Relaxed crystal structures

AgO (I41/a), relaxed in r2SCAN:
{"group": "I4_1/a", "origin": 2, "cell": {"a": 6.829, "c": 9.225}, "sites": [["Ag", "8c", 0, 0, 0], ["Ag", "8d", 0, 0, 0.5], ["O", "16f", 0.241, 0.1664, 0.0388]]}

AgF3 (P3221), relaxed in r2SCAN:
{"group": "P3_221", "cell": {"a": 5.106, "c": 15.233}, "sites": [["Ag", "6c", 0.2826, -0.0273, 0.9152], ["F", "3a", 0.7391, 0, "2/3"], ["F", "3b", 0.0158, 0, "1/6"], ["F", "6c", 0.3313, 0.7236, 0.8312], ["F", "6c", 0.569, 0.9453, 0.9898]]}

AgF3 (C2/c), relaxed in r2SCAN:
{"group": "C2/c", "cell": {"a": 5.07, "b": 8.776, "c": 10.322, "beta": 98.5}, "sites": [["Ag", "4a", 0, 0, 0], ["Ag", "4e", 0, 0.3513, 0.25], ["F", "8f", 0.3456, 0.0137, 0.1267], ["F", "8f", 0.149, 0.1308, 0.883], ["F", "8f", 0.1461, 0.8022, 0.8705]]}

AgF3 (C2/c), relaxed in r2SCAN:
{"group": "C2/c", "cell": {"a": 8.809, "b": 5.098, "c": 7.228, "beta": 135.3}, "sites": [["Ag", "4a", 0, 0, 0], ["F", "4e", 0, 0.1763, 0.25], ["F", "8f", 0.1638, 0.7156, 0.2391]]}

AgF3 (P21/c), relaxed in r2SCAN:
{"group": "P2_1/c", "cell": {"a": 7.359, "b": 5.285, "c": 5.961, "beta": 100.13}, "sites": [["Ag", "2a", 0, 0, 0], ["Ag", "2b", 0.5, 0, 0], ["F", "4e", 0.2509, 0.1571, 0.0044], ["F", "4e", 0.0719, 0.7049, 0.8545], ["F", "4e", 0.5814, 0.1459, 0.2932]]}
